Relaxed point defects in Ba3O5 (I4mm)

Each is one defect in a periodic cell, named by the atoms that it adds and removes. Nearby atoms may have rearranged, and its site needn't be the most stable one. Unless it was free, the lattice is the bulk crystal's, which may come from another functional.

One O vacancy (Ba27O44, charge -4, atomic moments summing to 1.8 μB), loosely relaxed in r2SCAN:
71
Lattice="11.42 0 0 0 11.42 0 5.71 5.71 10.1055" pbc="T T T"
Ba 3.855 0.032 0.011
Ba 11.387 7.564 0.012
O 1.933 9.487 0.343
O 7.145 4.32 2.056
O 3.559 3.863 2.32
O 7.557 7.883 2.322
O 11.38 11.463 2.492
O 11.349 3.803 2.585
O 11.378 7.494 2.568
O 3.815 7.602 2.583
O 3.925 11.463 2.565
O 7.618 11.499 2.583
Ba 1.875 9.546 3.119
Ba 2.048 1.974 3.379
Ba 5.863 2.271 3.429
Ba 9.148 5.556 3.428
Ba 5.66 5.753 3.437
Ba 9.45 9.377 3.378
Ba 13.342 5.652 3.473
Ba 5.766 9.498 3.472
Ba 9.519 13.323 3.526
O 11.423 11.42 3.989
O 11.44 3.799 4.075
O 11.387 7.594 4.054
O 3.71 7.71 4.07
O 7.62 11.4 4.074
O 3.832 11.46 4.051
O 3.957 3.94 4.437
O 7.472 7.455 4.436
O 7.838 3.57 4.495
O 13.298 9.544 5.858
O 9.514 9.552 5.958
O 13.288 13.324 5.961
O 9.612 5.723 6.086
O 13.296 5.72 6.056
O 5.703 9.544 6.054
O 5.694 13.229 6.087
O 9.647 13.197 6.097
Ba 11.457 11.381 6.826
Ba 11.432 7.599 6.855
Ba 15.273 7.566 6.907
Ba 7.633 11.426 6.942
Ba 15.239 11.406 6.855
Ba 7.604 15.235 6.856
Ba 11.416 15.207 6.944
Ba 7.625 7.589 6.967
Ba 15.248 15.214 6.969
O 5.717 5.701 7.207
O 13.372 9.464 7.345
O 9.546 9.501 7.439
O 13.335 13.292 7.442
O 13.323 5.704 7.534
O 5.718 9.515 7.532
O 9.51 5.671 7.566
O 5.748 13.33 7.567
O 9.492 13.349 7.558
O 11.376 11.459 9.41
O 11.446 7.548 9.579
O 15.28 7.558 9.628
O 7.615 11.43 9.639
O 15.293 11.393 9.572
O 11.411 15.225 9.639
O 7.63 7.597 9.74
O 15.242 15.208 9.741
Ba 13.346 9.491 9.89
Ba 5.734 5.685 9.952
Ba 9.627 9.533 9.998
Ba 13.305 13.201 10.003
Ba 5.749 9.506 10.102
Ba 9.551 13.289 10.094
Ba 13.334 17.086 10.103

One O vacancy (Ba27O44, charge +1, atomic moments summing to 0.2 μB), relaxed in r2SCAN:
71
Lattice="11.42 0 0 0 11.42 0 5.71 5.71 10.1055" pbc="T T T"
O 3.808 3.796 2.579
O 7.624 3.794 2.579
O 11.421 3.806 2.573
O 3.805 7.613 2.582
O 7.623 7.611 2.581
O 11.426 7.601 2.573
O 3.818 11.41 2.573
O 7.613 11.414 2.573
O 11.423 11.412 2.558
Ba 9.514 9.504 3.409
Ba 13.338 9.5 3.418
Ba 9.511 13.327 3.419
Ba 13.34 13.33 3.409
Ba 5.708 5.699 3.465
Ba 9.523 5.701 3.452
Ba 13.328 5.701 3.452
Ba 5.709 9.514 3.451
Ba 5.709 13.319 3.453
O 11.422 11.412 4.047
O 3.801 3.79 4.073
O 7.627 3.79 4.074
O 11.422 3.789 4.067
O 3.801 7.615 4.077
O 7.628 7.616 4.075
O 11.422 7.618 4.067
O 3.8 11.411 4.068
O 7.63 11.412 4.068
O 5.716 5.708 6.039
O 9.511 5.71 6.035
O 13.337 5.708 6.035
O 5.716 9.505 6.035
O 9.515 9.51 6.02
O 13.33 9.512 6.024
O 5.713 13.331 6.036
O 9.512 13.329 6.026
O 13.333 13.327 6.021
Ba 11.419 11.423 6.669
Ba 7.616 7.617 6.935
Ba 15.226 7.615 6.937
Ba 7.616 15.226 6.937
Ba 15.221 15.225 6.933
Ba 11.42 7.61 6.956
Ba 7.614 11.42 6.958
Ba 15.228 11.423 6.957
Ba 11.423 15.226 6.959
O 5.708 5.715 7.518
O 9.509 5.713 7.514
O 13.331 5.709 7.514
O 5.713 9.51 7.514
O 9.556 9.556 7.501
O 13.28 9.561 7.505
O 5.709 13.33 7.515
O 9.558 13.28 7.506
O 13.284 13.283 7.502
O 11.421 7.638 9.704
O 15.218 7.622 9.728
O 7.641 11.416 9.705
O 15.202 11.415 9.704
O 7.624 15.215 9.73
O 11.421 15.198 9.706
O 7.628 7.623 9.756
O 15.217 15.212 9.755
Ba 5.712 5.708 10.074
Ba 9.537 5.707 10.081
Ba 13.308 5.706 10.077
Ba 9.43 9.432 10.077
Ba 13.417 9.428 10.082
Ba 5.71 9.535 10.078
Ba 5.709 13.305 10.08
Ba 9.43 13.413 10.082
Ba 13.408 13.409 10.069

One interstitial Ba atom (Ba28O45, charge +2), loosely relaxed in r2SCAN:
73
Lattice="11.42 0 0 0 11.42 0 5.71 5.71 10.1055" pbc="T T T"
Ba 3.808 3.769 0.112
O 9.513 6.085 0.582
Ba 9.519 8.435 1.57
O 7.22 7.558 2.409
O 11.818 7.556 2.403
O 3.808 11.4 2.494
O 7.596 3.796 2.567
O 11.442 3.797 2.569
O 3.806 3.916 2.649
O 3.81 7.589 2.585
O 7.708 11.291 2.589
O 11.329 11.295 2.591
Ba 1.929 1.939 3.289
Ba 5.686 1.939 3.279
Ba 9.517 1.985 3.317
Ba 9.516 5.64 3.365
Ba 1.921 9.51 3.392
Ba 5.695 9.511 3.4
Ba 5.696 5.705 3.511
Ba 13.335 5.707 3.512
O 7.822 7.857 3.75
O 11.218 7.851 3.746
O 3.808 11.443 3.97
O 7.451 11.563 4.037
O 11.588 11.561 4.041
O 3.809 3.765 4.128
O 7.62 3.79 4.056
O 11.413 3.789 4.058
O 3.807 7.624 4.08
Ba 9.519 10.054 4.146
O 5.749 13.275 5.898
O 13.289 13.284 5.905
O 5.758 5.763 6.046
O 9.513 5.762 6
O 13.275 5.764 6.047
O 5.753 9.463 6.046
O 13.278 9.463 6.042
O 9.516 13.098 5.959
O 9.516 9.364 6.345
Ba 3.804 11.413 6.524
Ba 7.624 15.195 6.839
Ba 11.401 15.193 6.842
Ba 15.223 15.196 6.907
Ba 15.226 7.585 6.969
Ba 7.619 11.354 6.997
Ba 11.408 11.355 7.003
Ba 7.573 7.578 7.097
Ba 11.456 7.578 7.098
O 5.687 13.222 7.367
O 13.342 13.219 7.374
O 9.509 13.294 7.436
O 5.713 5.652 7.516
O 9.515 5.691 7.48
O 13.316 5.653 7.517
O 5.609 9.58 7.52
O 13.419 9.576 7.516
O 9.515 9.374 7.784
O 7.698 11.314 9.619
O 11.336 11.316 9.62
O 7.634 15.185 9.647
O 11.389 15.183 9.632
O 15.223 15.231 9.552
O 15.227 7.63 9.797
Ba 6.056 13.125 9.794
Ba 12.971 13.132 9.805
O 7.537 7.609 9.871
O 11.495 7.615 9.885
Ba 9.514 5.67 10.026
Ba 5.729 5.686 10.06
Ba 13.296 5.688 10.059
Ba 13.35 9.506 10.096
Ba 17.109 9.501 10.101
Ba 9.512 13.325 10.08

One interstitial O atom (Ba27O46, charge -2), relaxed in r2SCAN:
73
Lattice="11.42 0 0 0 11.42 0 5.71 5.71 10.1055" pbc="T T T"
Ba 3.805 7.62 0.018
Ba 7.706 7.628 0.027
Ba 11.322 7.629 0.029
O 9.514 7.663 1.759
O 3.809 3.75 2.573
O 7.611 3.778 2.566
O 11.426 3.779 2.566
O 3.807 7.607 2.618
O 6.964 7.587 2.617
O 12.066 7.59 2.615
O 7.61 11.448 2.568
O 11.425 11.449 2.567
O 3.808 11.471 2.569
Ba 9.515 5.808 3.315
Ba 9.518 9.467 3.359
Ba 5.736 13.319 3.424
Ba 13.296 13.32 3.425
Ba 5.665 5.64 3.496
Ba 13.367 5.641 3.497
Ba 5.671 9.567 3.484
Ba 13.365 9.566 3.483
Ba 9.516 13.334 3.464
O 7.522 7.621 4.008
O 11.515 7.618 4.01
O 3.806 3.686 4.069
O 7.606 3.778 4.061
O 11.426 3.78 4.061
O 3.809 7.611 4.111
O 3.806 11.515 4.066
O 7.597 11.453 4.063
O 11.439 11.453 4.062
O 5.695 5.706 6.033
O 9.518 5.712 5.99
O 13.342 5.707 6.034
O 5.697 9.534 6.031
O 9.52 9.525 6.005
O 13.339 9.532 6.031
O 5.753 13.326 6.007
O 9.52 13.319 6.046
O 13.282 13.328 6.007
Ba 7.607 7.62 6.893
Ba 11.422 7.619 6.893
Ba 15.223 11.435 6.937
Ba 15.224 15.223 6.932
Ba 15.224 7.62 6.99
Ba 7.617 11.425 6.981
Ba 11.414 11.426 6.98
Ba 7.617 15.234 6.972
Ba 11.412 15.235 6.973
O 5.733 5.732 7.507
O 13.295 5.732 7.508
O 9.513 5.753 7.476
O 5.727 9.508 7.507
O 9.515 9.484 7.489
O 13.3 9.507 7.506
O 5.731 13.329 7.494
O 9.515 13.335 7.527
O 13.298 13.329 7.494
O 15.225 15.373 9.439
O 15.226 11.29 9.465
O 7.598 7.615 9.664
O 11.434 7.615 9.665
O 15.226 7.619 9.707
O 7.647 11.391 9.672
O 11.385 11.39 9.676
O 7.643 15.264 9.679
O 11.389 15.266 9.678
Ba 9.514 5.728 10.048
Ba 5.704 5.701 10.059
Ba 13.324 5.701 10.061
Ba 5.711 9.539 10.061
Ba 9.513 9.505 10.055
Ba 13.319 9.541 10.06

One interstitial O atom (Ba27O46, charge -4), loosely relaxed in r2SCAN:
73
Lattice="11.42 0 0 0 11.42 0 5.71 5.71 10.1055" pbc="T T T"
Ba 0.027 0.026 0.045
Ba 0.03 3.814 0.04
Ba 7.589 3.825 0.032
Ba 3.815 7.369 0.041
Ba 7.608 11.439 0.046
O 9.525 9.583 0.494
O 1.763 1.941 0.726
O 5.836 1.931 0.668
O 3.791 5.452 1.75
O 7.697 3.838 2.617
O 11.338 3.851 2.629
O 7.594 7.535 2.574
O 11.442 7.534 2.59
O 3.815 8.123 2.63
O 7.645 11.383 2.628
O 11.399 11.372 2.638
O 3.812 11.345 2.653
Ba 9.521 9.49 3.182
Ba 1.949 1.9 3.272
Ba 5.668 1.906 3.255
Ba 2.011 5.625 3.388
Ba 5.595 5.625 3.359
Ba 9.514 5.68 3.463
Ba 5.758 9.546 3.499
Ba 13.283 9.537 3.51
Ba 9.522 13.295 3.467
O 3.814 3.632 4.04
O 7.649 3.753 4.107
O 11.382 3.758 4.118
O 3.811 7.635 4.051
O 7.606 7.596 4.061
O 11.419 7.598 4.079
O 11.394 11.446 4.129
O 7.631 11.469 4.116
O 3.811 11.31 4.152
O 9.444 9.402 5.91
O 5.706 5.706 6.048
O 9.483 5.661 6.015
O 5.64 13.239 6.045
O 13.448 13.244 6.045
O 9.53 13.308 6.031
O 13.305 5.727 6.061
O 5.657 9.502 6.086
O 13.351 9.495 6.09
Ba 3.822 3.786 6.534
Ba 7.646 7.569 6.769
Ba 11.277 7.588 6.822
Ba 7.565 11.431 6.893
Ba 11.53 11.476 6.901
Ba 7.531 15.129 6.934
Ba 11.55 15.116 6.924
Ba 15.21 7.58 6.969
Ba 15.242 11.353 7.02
O 9.588 9.929 7.296
O 9.564 5.079 7.373
O 5.667 5.673 7.537
O 13.341 5.691 7.55
O 5.576 13.343 7.531
O 9.527 13.289 7.514
O 13.503 13.346 7.531
O 5.741 9.413 7.561
O 13.28 9.407 7.565
O 9.416 7.469 8.392
O 7.436 11.434 9.455
O 11.611 11.45 9.469
O 15.229 7.62 9.676
O 7.524 15.222 9.703
O 11.522 15.226 9.701
O 15.236 11.403 9.81
Ba 9.508 9.431 9.985
Ba 5.719 13.335 10.098
Ba 13.336 13.343 10.096
Ba 9.51 17.095 10.06

One interstitial O atom (Ba27O46, charge -1, atomic moments summing to 0.9 μB), relaxed in r2SCAN:
73
Lattice="11.42 0 0 0 11.42 0 5.71 5.71 10.1055" pbc="T T T"
O 9.516 7.621 1.831
O 3.809 3.791 2.565
O 7.616 3.788 2.567
O 11.422 3.79 2.567
O 3.808 7.612 2.592
O 7.237 7.606 2.618
O 11.796 7.612 2.616
O 3.809 11.437 2.563
O 7.615 11.437 2.567
O 11.42 11.438 2.567
Ba 5.721 13.324 3.41
Ba 9.516 13.326 3.448
Ba 13.312 13.325 3.41
Ba 5.683 5.68 3.462
Ba 9.515 5.703 3.46
Ba 13.348 5.681 3.461
Ba 5.686 9.547 3.458
Ba 9.518 9.533 3.465
Ba 13.35 9.548 3.456
O 3.805 3.744 4.06
O 7.595 3.785 4.062
O 11.438 3.786 4.062
O 3.807 7.614 4.086
O 7.556 7.618 4.064
O 11.481 7.614 4.063
O 7.595 11.444 4.063
O 11.441 11.444 4.062
O 3.808 11.48 4.058
O 5.712 5.72 6.019
O 9.517 5.709 6.03
O 13.327 5.72 6.019
O 5.711 9.515 6.017
O 9.519 9.526 6.032
O 13.326 9.515 6.017
O 5.751 13.327 5.991
O 9.52 13.325 6.028
O 13.285 13.329 5.991
Ba 7.607 7.62 6.937
Ba 11.423 7.619 6.936
Ba 15.224 11.428 6.913
Ba 15.224 15.231 6.913
Ba 15.224 7.62 6.971
Ba 7.61 11.427 6.969
Ba 11.419 11.428 6.969
Ba 7.61 15.232 6.967
Ba 11.419 15.233 6.968
O 5.724 5.726 7.496
O 9.514 5.732 7.509
O 13.304 5.726 7.496
O 5.723 9.513 7.494
O 9.515 9.508 7.511
O 13.304 9.514 7.494
O 5.719 13.33 7.472
O 9.515 13.332 7.508
O 13.309 13.33 7.473
O 15.226 11.331 9.468
O 15.224 15.324 9.467
O 7.607 7.616 9.693
O 11.425 7.618 9.693
O 15.225 7.617 9.697
O 7.617 11.421 9.682
O 11.413 11.42 9.685
O 7.618 15.233 9.686
O 11.415 15.232 9.685
Ba 5.698 5.702 10.054
Ba 9.515 5.714 10.058
Ba 13.327 5.703 10.054
Ba 5.7 9.537 10.054
Ba 9.512 9.523 10.06
Ba 13.33 9.538 10.053
Ba 9.514 13.328 10.091
Ba 13.394 13.329 10.061
Ba 17.053 13.33 10.061

One interstitial O atom (Ba27O46, charge -3, atomic moments summing to 0.9 μB), loosely relaxed in r2SCAN:
73
Lattice="11.42 0 0 0 11.42 0 5.71 5.71 10.1055" pbc="T T T"
Ba 0.028 0.034 0.042
Ba 7.599 0.032 0.045
Ba 0.025 3.817 0.035
Ba 7.58 3.823 0.027
Ba 3.811 7.332 0.047
Ba 3.811 11.319 0.072
O 9.523 9.592 0.489
O 1.811 1.933 0.707
O 5.791 1.926 0.682
O 3.799 5.366 1.71
O 7.693 3.829 2.614
O 11.345 3.838 2.625
O 7.575 7.54 2.562
O 11.464 7.539 2.568
O 3.816 8.059 2.629
O 7.641 11.384 2.629
O 11.403 11.379 2.635
O 3.811 11.336 2.679
Ba 9.521 9.495 3.157
Ba 1.938 1.901 3.288
Ba 5.681 1.904 3.284
Ba 2.015 5.612 3.381
Ba 5.597 5.613 3.361
Ba 9.516 5.683 3.399
Ba 5.752 9.541 3.493
Ba 13.291 9.535 3.497
Ba 9.52 13.299 3.482
O 3.813 3.632 4.048
O 7.605 7.589 4.044
O 7.657 3.776 4.105
O 11.376 3.78 4.117
O 3.811 7.621 4.064
O 11.425 7.59 4.051
O 7.643 11.447 4.119
O 11.387 11.43 4.127
O 3.81 11.307 4.172
O 9.453 9.391 5.92
O 5.722 5.71 6.046
O 9.479 5.681 5.982
O 9.526 13.329 6.049
O 13.294 5.723 6.055
O 5.669 9.501 6.081
O 13.343 9.496 6.081
O 5.682 13.259 6.053
O 13.387 13.264 6.051
Ba 3.816 3.781 6.534
Ba 7.599 7.587 6.677
Ba 11.363 7.602 6.698
Ba 7.585 11.424 6.904
Ba 11.491 11.456 6.91
Ba 15.213 7.581 6.982
Ba 15.238 11.377 7.014
Ba 11.5 15.146 6.967
Ba 7.563 15.156 6.972
O 9.574 9.784 7.346
O 9.556 5.359 7.407
O 5.688 5.687 7.536
O 13.325 5.701 7.544
O 9.522 13.318 7.532
O 5.601 13.361 7.537
O 13.46 13.362 7.536
O 5.748 9.416 7.557
O 13.279 9.412 7.557
O 9.464 7.399 8.361
O 7.451 11.426 9.461
O 11.592 11.443 9.47
O 15.228 7.616 9.673
O 7.56 15.244 9.707
O 11.482 15.243 9.707
O 15.231 11.408 9.829
Ba 9.503 9.367 10.036
Ba 5.724 13.343 10.091
Ba 13.329 13.35 10.089

Ba in place of one O atom (Ba28O44, charge +2), relaxed in r2SCAN:
72
Lattice="11.42 0 0 0 11.42 0 5.71 5.71 10.1055" pbc="T T T"
Ba 7.723 7.782 0.049
Ba 0.023 11.42 0.019
Ba 7.724 3.648 0.058
O 1.899 1.949 0.272
O 9.533 1.885 0.305
O 1.893 9.477 0.267
O 9.533 9.537 0.291
O 5.677 5.711 0.452
O 3.838 3.801 2.541
O 11.411 3.942 2.48
O 11.414 7.479 2.482
O 3.837 7.613 2.538
O 3.923 11.42 2.511
O 7.523 11.42 2.485
O 7.592 3.84 2.572
O 7.591 7.572 2.568
O 11.42 11.413 2.788
Ba 9.487 1.972 2.905
Ba 9.486 9.445 2.888
Ba 1.921 1.919 2.955
Ba 1.925 9.498 2.951
Ba 5.697 5.709 3.119
Ba 13.314 5.709 3.392
Ba 5.73 9.534 3.424
Ba 5.729 13.307 3.427
Ba 9.526 5.71 3.483
O 3.754 3.747 4.018
O 11.429 3.729 3.958
O 7.628 3.786 4.047
O 7.638 7.645 4.043
O 3.757 7.67 4.015
O 11.427 7.7 3.959
O 3.76 11.42 3.993
O 7.804 11.414 3.954
Ba 10.987 11.396 5.21
O 9.418 13.389 5.929
O 5.774 5.703 5.976
O 9.506 5.707 6.029
O 13.323 5.715 5.975
O 9.397 9.417 5.954
O 5.693 9.525 5.99
O 5.7 13.311 5.991
O 12.953 9.787 6.116
O 12.9 13.031 6.118
Ba 3.841 3.843 6.621
Ba 3.823 7.592 6.614
Ba 7.623 3.788 6.685
Ba 7.59 7.598 6.674
Ba 15.192 11.419 6.803
Ba 11.406 7.629 6.88
Ba 7.611 11.417 6.927
Ba 11.41 15.218 6.874
O 9.822 9.818 7.333
O 9.717 13.138 7.376
O 13.449 13.473 7.435
O 5.668 5.713 7.469
O 9.395 5.719 7.501
O 13.422 5.71 7.45
O 5.704 9.429 7.464
O 13.437 9.371 7.467
O 5.699 13.408 7.465
Ba 11.863 11.432 8.185
O 14.981 11.427 9.5
O 11.406 7.674 9.605
O 7.62 11.411 9.595
O 11.417 15.162 9.606
Ba 9.557 5.705 10.045
Ba 13.276 5.717 9.998
Ba 5.695 9.561 10.011
Ba 5.703 13.268 10.009
Ba 9.463 9.474 10.064
Ba 9.457 13.374 10.067

Ba in place of one O atom (Ba28O44, charge +4), loosely relaxed in r2SCAN:
72
Lattice="11.42 0 0 0 11.42 0 5.71 5.71 10.1055" pbc="T T T"
Ba 11.415 11.424 0.109
Ba 5.697 5.721 1.099
O 11.42 3.783 2.541
O 4.053 4.047 2.492
O 7.37 4.05 2.497
O 4.059 7.359 2.5
O 7.371 7.365 2.491
O 11.425 7.632 2.539
O 3.788 11.414 2.54
O 7.637 11.419 2.54
O 11.424 11.415 2.63
Ba 5.711 1.896 3.346
Ba 1.901 5.706 3.345
Ba 9.523 5.707 3.347
Ba 5.712 9.518 3.346
Ba 9.509 9.505 3.407
Ba 13.334 9.506 3.422
Ba 9.511 13.328 3.414
Ba 13.335 13.33 3.406
O 3.813 3.808 3.953
O 7.615 3.805 3.957
O 11.422 3.786 4.03
O 3.816 7.603 3.959
O 7.61 7.605 3.952
O 11.422 7.627 4.029
O 3.792 11.418 4.03
O 7.634 11.418 4.029
Ba 5.716 5.702 4.097
O 11.424 11.414 4.096
O 9.439 5.713 6.015
O 13.398 5.711 6.016
O 5.711 9.443 6.016
O 9.501 9.503 6
O 13.337 9.504 6.01
O 9.501 13.339 6.009
O 13.338 13.339 6
O 5.709 13.401 6.016
O 5.705 5.714 6.363
Ba 11.416 11.424 6.601
Ba 11.417 7.609 6.845
Ba 7.604 11.423 6.841
Ba 15.232 11.421 6.846
Ba 11.416 15.236 6.843
Ba 7.61 7.618 7.001
Ba 15.222 7.62 6.999
Ba 7.61 15.23 7
Ba 15.222 15.228 7.001
O 9.545 5.713 7.495
O 13.289 5.712 7.496
O 5.708 9.551 7.496
O 9.553 9.56 7.477
O 13.277 9.563 7.486
O 5.708 13.294 7.495
O 9.553 13.286 7.486
O 13.279 13.286 7.477
O 5.705 5.714 7.794
O 7.56 15.279 9.742
O 7.57 7.569 9.764
O 15.272 7.566 9.761
O 11.419 7.748 9.833
O 7.758 11.42 9.848
O 15.093 11.422 9.83
O 11.42 15.082 9.845
O 15.269 15.268 9.765
Ba 9.236 9.235 9.988
Ba 13.605 9.235 10
Ba 9.224 13.617 10.003
Ba 13.6 13.601 9.989
Ba 9.587 5.71 10.061
Ba 13.25 5.709 10.061
Ba 5.71 9.588 10.061
Ba 5.709 13.252 10.06

Ba in place of one O atom (Ba28O44, charge +3, atomic moments summing to 0.4 μB), loosely relaxed in r2SCAN:
72
Lattice="11.42 0 0 0 11.42 0 5.71 5.71 10.1055" pbc="T T T"
Ba 11.417 11.417 0.135
Ba 5.708 5.705 1.099
O 11.421 3.795 2.539
O 4.024 4.017 2.501
O 7.401 4.019 2.507
O 4.03 7.39 2.506
O 7.401 7.395 2.502
O 11.426 7.621 2.539
O 3.798 11.413 2.539
O 7.624 11.417 2.539
O 11.423 11.416 2.644
Ba 5.712 1.901 3.361
Ba 1.906 5.707 3.361
Ba 9.518 5.707 3.363
Ba 5.712 9.514 3.361
Ba 9.513 9.51 3.41
Ba 13.328 9.511 3.422
Ba 9.515 13.323 3.416
Ba 13.329 13.326 3.411
O 3.804 3.8 3.974
O 7.621 3.799 3.98
O 11.422 3.796 4.03
O 3.805 7.615 3.978
O 7.618 7.614 3.975
O 11.422 7.618 4.029
O 3.801 11.417 4.029
O 7.623 11.417 4.029
Ba 5.712 5.704 4.103
O 11.423 11.415 4.12
O 9.435 5.715 6.015
O 13.403 5.712 6.016
O 5.71 9.437 6.016
O 9.475 9.476 5.98
O 13.365 9.475 5.986
O 5.707 13.405 6.015
O 9.474 13.366 5.984
O 13.364 13.365 5.98
O 5.704 5.716 6.387
Ba 11.415 11.425 6.719
Ba 11.416 7.62 6.845
Ba 7.614 11.425 6.844
Ba 15.22 11.424 6.845
Ba 11.415 15.227 6.844
Ba 7.612 7.619 7.003
Ba 15.218 7.622 7.005
Ba 7.612 15.228 7.002
Ba 15.221 15.228 7.006
O 9.543 5.715 7.494
O 13.289 5.714 7.495
O 5.707 9.55 7.495
O 9.53 9.537 7.454
O 13.296 9.544 7.46
O 5.707 13.296 7.494
O 9.529 13.311 7.459
O 13.302 13.31 7.454
O 5.7 5.721 7.818
O 7.582 15.258 9.73
O 7.585 7.583 9.757
O 15.263 7.576 9.754
O 11.418 7.712 9.8
O 7.71 11.417 9.801
O 15.127 11.421 9.8
O 11.422 15.129 9.8
O 15.255 15.253 9.757
Ba 9.282 9.284 9.973
Ba 13.57 9.267 9.981
Ba 9.275 13.563 9.981
Ba 13.56 13.562 9.971
Ba 9.578 5.71 10.062
Ba 13.264 5.712 10.065
Ba 5.708 9.576 10.065
Ba 5.71 13.262 10.062

O in place of one Ba atom (Ba26O46, charge -2), loosely relaxed in r2SCAN:
72
Lattice="11.42 0 0 0 11.42 0 5.71 5.71 10.1055" pbc="T T T"
O 5.711 5.706 0.758
O 3.752 3.741 2.518
O 7.68 3.743 2.519
O 11.425 3.797 2.513
O 11.427 7.613 2.514
O 3.75 7.67 2.52
O 7.681 7.668 2.519
O 3.808 11.415 2.514
O 7.627 11.416 2.514
O 11.427 11.415 2.493
Ba 5.712 5.705 3.314
Ba 1.921 5.703 3.384
Ba 9.514 5.707 3.383
Ba 5.715 9.508 3.381
Ba 9.534 9.531 3.425
Ba 13.315 9.532 3.428
Ba 5.712 13.326 3.383
Ba 9.537 13.302 3.431
Ba 13.317 13.305 3.429
O 3.82 3.811 4.011
O 7.614 3.811 4.012
O 11.426 3.822 4.008
O 3.82 7.602 4.013
O 7.614 7.602 4.012
O 11.427 7.59 4.009
O 3.831 11.416 4.009
O 7.603 11.416 4.009
O 11.426 11.416 3.989
O 5.716 5.704 5.96
O 9.521 5.706 5.959
O 13.328 5.705 5.959
O 9.371 9.365 5.966
O 13.477 9.363 5.967
O 5.716 9.512 5.96
O 5.716 13.318 5.961
O 9.37 13.469 5.969
O 13.477 13.47 5.965
Ba 7.591 7.59 6.884
Ba 15.251 7.589 6.884
Ba 11.422 7.739 6.877
Ba 7.741 11.416 6.875
Ba 15.098 11.424 6.876
Ba 11.428 15.098 6.878
Ba 7.593 15.249 6.886
Ba 15.245 15.245 6.886
O 5.711 5.708 7.445
O 9.558 5.709 7.438
O 13.284 5.71 7.438
O 9.419 9.417 7.441
O 13.425 9.414 7.441
O 5.712 9.556 7.439
O 5.712 13.282 7.44
O 9.417 13.421 7.444
O 13.423 13.42 7.439
O 11.421 11.417 9.367
O 7.616 7.611 9.688
O 11.423 7.625 9.715
O 15.23 7.611 9.682
O 7.628 11.417 9.719
O 15.218 11.416 9.717
O 7.615 15.223 9.682
O 11.421 15.211 9.718
O 15.231 15.223 9.689
Ba 5.709 5.708 10.036
Ba 9.522 5.707 10.004
Ba 13.323 5.706 10.005
Ba 5.71 9.517 10.002
Ba 9.531 9.527 9.982
Ba 13.314 9.527 9.981
Ba 5.708 13.322 10.003
Ba 9.532 13.313 9.986
Ba 13.313 13.312 9.976

O in place of one Ba atom (Ba26O46, charge -4), loosely relaxed in r2SCAN:
72
Lattice="11.42 0 0 0 11.42 0 5.71 5.71 10.1055" pbc="T T T"
O 1.776 5.713 0.602
O 5.906 5.704 0.806
O 7.71 3.686 2.527
O 11.376 3.715 2.528
O 7.716 7.733 2.521
O 11.376 7.705 2.534
O 3.818 11.42 2.507
O 7.655 11.42 2.547
O 11.435 11.415 2.528
O 3.793 3.634 2.553
O 3.789 7.788 2.553
Ba 1.934 5.712 3.128
Ba 5.686 5.71 3.206
Ba 9.526 5.71 3.368
Ba 5.733 9.504 3.394
Ba 9.546 9.519 3.426
Ba 5.733 13.332 3.407
Ba 9.547 13.322 3.427
Ba 13.319 9.517 3.461
Ba 13.318 13.322 3.454
O 3.819 3.774 4.049
O 7.623 3.828 4.012
O 11.434 3.831 4.016
O 3.82 7.644 4.049
O 7.622 7.589 4.006
O 11.432 7.591 4.023
O 3.835 11.419 4.005
O 7.626 11.418 4.047
O 11.426 11.42 4.025
O 9.522 5.707 5.926
O 9.412 9.216 5.926
O 9.42 13.62 5.927
O 5.547 5.71 5.993
O 13.37 5.711 5.979
O 13.479 9.42 5.986
O 5.665 9.484 5.973
O 5.667 13.351 5.978
O 13.48 13.422 5.979
Ba 7.483 3.891 6.827
Ba 7.484 7.526 6.82
Ba 15.21 7.627 6.906
Ba 11.458 7.704 6.87
Ba 8.153 11.424 6.852
Ba 15.187 11.425 6.912
Ba 11.458 15.141 6.859
Ba 15.211 15.212 6.91
O 9.539 5.712 7.404
O 9.341 9.017 7.391
O 5.794 9.599 7.445
O 9.347 13.83 7.391
O 5.593 5.712 7.487
O 13.326 5.71 7.47
O 13.401 9.482 7.459
O 5.792 13.241 7.45
O 13.395 13.361 7.452
O 9.86 11.422 8.498
O 7.547 7.562 9.685
O 11.47 7.589 9.713
O 15.239 11.417 9.689
O 7.548 15.278 9.665
O 11.466 15.254 9.735
O 15.224 7.639 9.784
O 15.217 15.201 9.774
Ba 9.496 5.711 9.959
Ba 13.32 5.711 10.041
Ba 5.753 9.515 10.018
Ba 9.591 9.585 9.989
Ba 13.281 9.553 10.005
Ba 5.745 13.331 10.027
Ba 9.576 13.261 9.99
Ba 13.265 13.275 9.991
Ba 5.683 5.711 10.057
